Relaxed surfaces of TaSe2 (P63/mmc)

Miller indices refer to the conventional cell with roughly a = 3.4 Å, c = 13.2 Å. A slab's termination, or an adsorbate's site, needn't be the most stable one. Unless it was free, the lattice is the bulk crystal's, which may come from another functional.

A (0001) slab (16 Se and 8 Ta atoms), relaxed in RPBE:
24
Lattice="3.473 0 0 0 11.9996 0 0 0 25.0195" pbc="T T F"
Se 0 1.986 6.56
Se 1.737 4.986 6.561
Se 0 7.986 6.56
Se 1.737 10.985 6.561
Ta 1.737 2.985 8.25
Ta 1.737 8.985 8.25
Ta 0 5.985 8.25
Ta 0 11.985 8.25
Se 0 1.986 9.94
Se 1.737 4.986 9.939
Se 0 7.986 9.94
Se 1.737 10.985 9.939
Se 1.737 1.014 15.08
Se 0 4.014 15.08
Se 1.737 7.014 15.08
Se 0 10.014 15.08
Ta 0 0.015 16.769
Ta 1.737 3.015 16.769
Ta 0 6.015 16.769
Ta 1.737 9.014 16.769
Se 1.737 1.014 18.459
Se 0 4.014 18.459
Se 1.737 7.014 18.459
Se 0 10.014 18.459

A (0001) slab with O added as an adsorbate (1 O, 32 Se and 16 Ta atoms), relaxed in RPBE with the first 24 atoms held:
49
Lattice="6.946 0 0 0 11.9996 0 0 0 25.0195" pbc="T T F"
Se 0 1.987 5.324
Se 3.473 1.987 5.324
Se 1.737 4.987 5.323
Se 5.21 4.987 5.323
Se 0 7.986 5.324
Se 3.473 7.986 5.324
Se 1.737 10.986 5.323
Se 5.21 10.986 5.323
Ta 1.737 2.986 7.013
Ta 5.21 2.986 7.013
Ta 0 5.986 7.013
Ta 3.473 5.986 7.013
Ta 1.737 8.986 7.013
Ta 5.21 8.986 7.013
Ta 0 11.985 7.013
Ta 3.473 11.985 7.013
Se 0 1.987 8.703
Se 3.473 1.987 8.703
Se 1.737 4.987 8.703
Se 5.21 4.987 8.703
Se 0 7.986 8.703
Se 3.473 7.986 8.703
Se 1.737 10.986 8.703
Se 5.21 10.986 8.703
Se 5.125 0.961 13.813
Se 3.414 3.964 13.828
Se 6.834 3.965 13.825
Se 1.652 6.929 13.783
Se 3.379 9.884 13.805
Se 6.872 9.884 13.804
Se 5.125 6.92 13.865
Se 1.653 0.938 14.048
Ta 5.127 2.942 15.529
Ta 1.649 3.117 15.524
Ta 3.329 5.984 15.535
Ta 6.92 5.984 15.535
Ta 1.652 8.871 15.527
Ta 5.127 8.945 15.531
Ta 3.528 11.792 15.517
Ta 6.722 11.793 15.517
Se 1.652 0.942 17.018
Se 5.125 0.945 17.23
Se 3.406 3.953 17.234
Se 6.843 3.954 17.237
Se 5.125 6.924 17.201
Se 3.375 9.902 17.243
Se 6.875 9.902 17.244
Se 1.652 6.941 17.281
O 1.651 0.946 18.699

A (0001) slab with O added as an adsorbate (1 O, 32 Se and 16 Ta atoms), relaxed in RPBE with the first 24 atoms held:
49
Lattice="6.946 0 0 0 11.9996 0 0 0 25.0195" pbc="T T F"
Se 0 1.987 5.324
Se 3.473 1.987 5.324
Se 1.737 4.987 5.323
Se 5.21 4.987 5.323
Se 0 7.986 5.324
Se 3.473 7.986 5.324
Se 1.737 10.986 5.323
Se 5.21 10.986 5.323
Ta 1.737 2.986 7.013
Ta 5.21 2.986 7.013
Ta 0 5.986 7.013
Ta 3.473 5.986 7.013
Ta 1.737 8.986 7.013
Ta 5.21 8.986 7.013
Ta 0 11.985 7.013
Ta 3.473 11.985 7.013
Se 0 1.987 8.703
Se 3.473 1.987 8.703
Se 1.737 4.987 8.703
Se 5.21 4.987 8.703
Se 0 7.986 8.703
Se 3.473 7.986 8.703
Se 1.737 10.986 8.703
Se 5.21 10.986 8.703
Se 1.815 0.957 13.881
Se 5.131 0.957 13.881
Se 0 4.161 13.883
Se 3.473 4.009 13.995
Se 1.747 7.041 14.03
Se 5.199 7.041 14.03
Se 0 10.045 13.997
Se 3.473 10.026 14.002
Ta 0 0.056 15.687
Ta 3.473 0.129 15.688
O 0 2.078 15.69
Ta 1.807 2.917 15.688
Ta 5.139 2.917 15.688
Ta 0 5.902 15.687
Ta 3.473 5.999 15.687
Ta 1.752 9.063 15.685
Ta 5.194 9.063 15.685
Se 1.747 7.043 17.342
Se 5.199 7.043 17.342
Se 3.473 4.01 17.379
Se 0 10.043 17.373
Se 3.473 10.024 17.368
Se 1.816 0.956 17.494
Se 5.131 0.956 17.494
Se 0 4.163 17.492

A (0001) slab (32 Se and 16 Ta atoms), relaxed in RPBE with the first 24 atoms held:
48
Lattice="6.946 0 0 0 11.9996 0 0 0 25.0195" pbc="T T F"
Se 0 1.987 5.324
Se 3.473 1.987 5.324
Se 1.737 4.987 5.323
Se 5.21 4.987 5.323
Se 0 7.986 5.324
Se 3.473 7.986 5.324
Se 1.737 10.986 5.323
Se 5.21 10.986 5.323
Ta 1.737 2.986 7.013
Ta 5.21 2.986 7.013
Ta 0 5.986 7.013
Ta 3.473 5.986 7.013
Ta 1.737 8.986 7.013
Ta 5.21 8.986 7.013
Ta 0 11.985 7.013
Ta 3.473 11.985 7.013
Se 0 1.987 8.703
Se 3.473 1.987 8.703
Se 1.737 4.987 8.703
Se 5.21 4.987 8.703
Se 0 7.986 8.703
Se 3.473 7.986 8.703
Se 1.737 10.986 8.703
Se 5.21 10.986 8.703
Se 2.054 6.918 13.845
Se 2.054 0.917 13.922
Se 5.527 0.926 13.894
Se 0.314 3.936 13.888
Se 3.794 3.937 13.887
Se 5.527 6.913 13.879
Se 0.322 9.894 13.864
Se 3.786 9.895 13.862
Ta 5.526 2.929 15.571
Ta 2.055 2.952 15.571
Ta 0.341 5.974 15.571
Ta 3.767 5.974 15.571
Ta 2.056 8.886 15.57
Ta 5.526 8.922 15.57
Ta 0.291 11.84 15.569
Ta 3.818 11.84 15.57
Se 2.054 0.916 17.218
Se 5.527 0.925 17.245
Se 0.314 3.936 17.254
Se 3.794 3.937 17.255
Se 2.054 6.918 17.296
Se 5.527 6.914 17.262
Se 0.322 9.895 17.276
Se 3.786 9.895 17.277

A (0001) slab with O2H added as an adsorbate (1 H, 2 O, 32 Se and 16 Ta atoms), relaxed in RPBE with the first 24 atoms held:
51
Lattice="6.946 0 0 0 11.9996 0 0 0 25.0195" pbc="T T F"
Se 0 1.987 5.324
Se 3.473 1.987 5.324
Se 1.737 4.987 5.323
Se 5.21 4.987 5.323
Se 0 7.986 5.324
Se 3.473 7.986 5.324
Se 1.737 10.986 5.323
Se 5.21 10.986 5.323
Ta 1.737 2.986 7.013
Ta 5.21 2.986 7.013
Ta 0 5.986 7.013
Ta 3.473 5.986 7.013
Ta 1.737 8.986 7.013
Ta 5.21 8.986 7.013
Ta 0 11.985 7.013
Ta 3.473 11.985 7.013
Se 0 1.987 8.703
Se 3.473 1.987 8.703
Se 1.737 4.987 8.703
Se 5.21 4.987 8.703
Se 0 7.986 8.703
Se 3.473 7.986 8.703
Se 1.737 10.986 8.703
Se 5.21 10.986 8.703
Se 1.765 0.901 13.829
Se 5.259 0.903 13.832
Se 3.511 3.965 13.838
Se 0.039 9.957 13.831
Se 1.799 6.963 13.854
Se 5.225 6.964 13.85
Se 3.511 9.937 13.913
Se 0.033 3.954 14.124
Ta 1.946 2.794 15.558
Ta 5.075 2.793 15.563
Ta 3.515 5.942 15.556
Ta 0.038 6.171 15.573
Ta 1.71 8.957 15.562
Ta 5.313 8.96 15.558
Ta 0.042 11.922 15.555
Ta 3.512 11.995 15.556
Se 0.06 3.926 16.963
Se 3.512 9.941 17.203
Se 1.77 0.895 17.287
Se 5.256 0.895 17.29
Se 3.51 3.962 17.282
Se 1.808 6.968 17.277
Se 5.216 6.972 17.275
Se 0.038 9.963 17.287
O 0.313 3.763 18.884
O 6.239 4.452 19.642
H 5.606 3.725 19.818
